Relaxed structures from a DFT study of the aqueous equilibrium [Ni(H2O)6]²⁺ + C6H5O3⁻ ⇌ [Ni(C6H5O3)(H2O)4]⁺ + 2 H2O; ligand, in any protonation state: maltolate

They can include metastable forms and fragments. Learned potentials proposed many of the starting structures.

A dissolved species (6 C, 13 H, 1 Ni and 7 O atoms, charge +1, triplet), relaxed in B3LYP-D4 in a continuum of water:
27
pbc="F F F"
Ni 0.267 1.211 1.09
C -1.836 -1.116 -2.786
C -0.779 -1.515 -1.821
O -0.296 -2.768 -2.036
C 0.656 -3.304 -1.274
C 1.206 -2.628 -0.227
C 0.754 -1.31 0.064
O 1.213 -0.602 1.026
C -0.288 -0.742 -0.782
O -0.706 0.476 -0.514
H -2.698 -1.802 -2.727
H -1.454 -1.151 -3.82
H -2.181 -0.097 -2.571
H 0.925 -4.314 -1.586
H 1.984 -3.095 0.379
O -1.146 0.439 2.476
O 1.795 2.077 -0.107
O 1.34 1.951 2.745
O -0.844 2.999 1.082
H -1.147 -0.532 2.476
H -2.057 0.691 2.253
H 1.704 3.04 -0.198
H 1.756 1.736 -1.015
H 2.296 1.788 2.695
H 1.058 1.554 3.585
H -1.176 3.239 0.202
H -0.348 3.775 1.389

A dissolved species (6 C, 15 H, 1 Ni and 8 O atoms, charge +1, triplet), relaxed in B3LYP-D4 in a continuum of water:
30
pbc="F F F"
Ni 0.643 1.796 0.56
C -1.863 -3.643 0.36
C -1.138 -2.729 -0.564
O -0.972 -3.219 -1.816
C -0.341 -2.516 -2.757
C 0.162 -1.279 -2.505
C 0.031 -0.685 -1.208
O 0.507 0.477 -0.986
C -0.662 -1.477 -0.197
O -0.839 -1.03 1.031
H -2.16 -4.562 -0.162
H -1.228 -3.91 1.221
H -2.763 -3.152 0.765
H -0.286 -3.042 -3.711
H 0.672 -0.729 -3.298
O 0.083 3.382 -0.711
O 2.638 2.126 -0.021
O 1.165 0.315 1.934
O -1.364 1.498 1.031
O 0.92 3.237 2.067
H 0.696 3.5 -1.455
H -0.786 3.24 -1.12
H 3.008 1.373 -0.509
H 3.249 2.279 0.718
H 2.024 -0.086 1.731
H 0.465 -0.368 1.67
H -1.602 1.81 1.918
H -1.352 0.487 1.079
H 0.752 2.894 2.959
H 0.342 4.011 1.976

A dissolved species (6 C, 11 H, 1 Ni and 6 O atoms, charge +1, triplet), relaxed in B3LYP-D4 in a continuum of water:
24
pbc="F F F"
Ni 1.573 -0.115 -0.884
C -2.164 2.222 1.366
C -1.707 0.808 1.372
O -2.485 -0.012 2.122
C -2.231 -1.314 2.254
C -1.17 -1.909 1.639
C -0.31 -1.114 0.833
O 0.712 -1.574 0.21
C -0.604 0.303 0.708
O 0.21 1.03 -0.033
H -1.519 2.826 0.716
H -3.204 2.291 1.006
H -2.136 2.643 2.385
H -2.956 -1.82 2.892
H -0.988 -2.977 1.766
O 0.707 -0.577 -2.697
O 3.273 -1.252 -1.176
O 2.62 1.526 -1.578
H 0.252 -1.436 -2.68
H 0.025 0.065 -2.958
H 3.756 -1.106 -2.006
H 3.131 -2.211 -1.122
H 2.065 2.304 -1.753
H 3.15 1.398 -2.381

A dissolved species (6 C, 13 H, 1 Ni and 7 O atoms, charge +1, triplet), relaxed in B3LYP-D4 in a continuum of water:
27
pbc="F F F"
Ni 0.681 0.962 -1.157
C -0.206 -3.206 1.43
C -0.754 -1.826 1.519
O -1.683 -1.675 2.501
C -2.286 -0.511 2.735
C -2.01 0.604 2.003
C -1.047 0.528 0.956
O -0.726 1.523 0.22
C -0.397 -0.755 0.717
O 0.494 -0.825 -0.247
H -1.016 -3.937 1.272
H 0.505 -3.277 0.599
H 0.312 -3.481 2.365
H -3.001 -0.567 3.556
H -2.522 1.543 2.22
O 0.878 2.86 -2.052
O -0.847 0.562 -2.578
O 2.237 1.574 0.154
O 2.06 0.217 -2.562
H 0.921 3.59 -1.413
H 0.136 3.078 -2.638
H -0.723 -0.292 -3.024
H -1.718 0.5 -2.153
H 3.114 1.561 -0.263
H 2.309 0.961 0.904
H 2.747 0.853 -2.821
H 2.542 -0.563 -2.242

A dissolved species with 12 outer waters (6 C, 37 H, 1 Ni and 19 O atoms, charge +1, triplet), relaxed in B3LYP-D4 in a continuum of water:
63
pbc="F F F"
Ni 0.586 0.565 0.223
C -0.635 -3.833 2.19
C -1.159 -2.466 2.457
O -2.208 -2.409 3.311
C -2.783 -1.252 3.645
C -2.352 -0.059 3.147
C -1.255 -0.041 2.239
O -0.788 1.026 1.707
C -0.651 -1.311 1.898
O 0.382 -1.306 1.072
H -1.141 -4.571 2.825
H -0.786 -4.106 1.133
H 0.449 -3.872 2.382
H -3.611 -1.383 4.341
H -2.846 0.867 3.442
O 0.764 2.527 -0.461
O -0.985 0.144 -1.11
O 2.213 1.038 1.537
O 1.941 -0.125 -1.256
H 1.011 3.094 0.307
H -0.047 2.946 -0.84
H -0.869 -0.722 -1.574
H -1.904 0.134 -0.723
H 3.036 1.109 1
H 2.375 0.252 2.119
H 1.621 0.044 -2.181
H 1.968 -1.107 -1.179
O -1.674 1.643 -3.272
H -1.346 1.091 -2.516
H -1.029 1.482 -3.979
O 2.6 -1.409 2.684
H 1.834 -1.577 2.088
H 3.397 -1.594 2.134
O -0.457 -2.074 -2.602
H 0.197 -2.549 -2.035
H -1.13 -2.723 -2.856
O 0.905 0.045 -3.772
H 1.537 -0.215 -4.459
H 0.378 -0.764 -3.585
O 1.491 3.668 1.949
H 1.858 2.763 2.065
H 2.26 4.258 1.972
O -1.487 3.694 -1.503
H -1.409 4.6 -1.837
H -1.602 3.111 -2.293
O 4.293 0.734 -0.234
H 3.553 0.481 -0.836
H 4.858 1.351 -0.722
O -3.536 0.333 -0.29
H -3.912 0.517 -1.182
H -3.412 1.222 0.121
O -2.744 2.757 0.827
H -2.357 3.166 0.023
H -2 2.249 1.223
O 1.427 -2.802 -0.802
H 0.991 -2.449 0.022
H 1.93 -3.589 -0.547
O -4.32 0.913 -2.919
H -4.566 0.126 -3.428
H -3.409 1.137 -3.216
O 4.879 -1.625 1.103
H 4.905 -2.349 0.458
H 4.771 -0.807 0.565
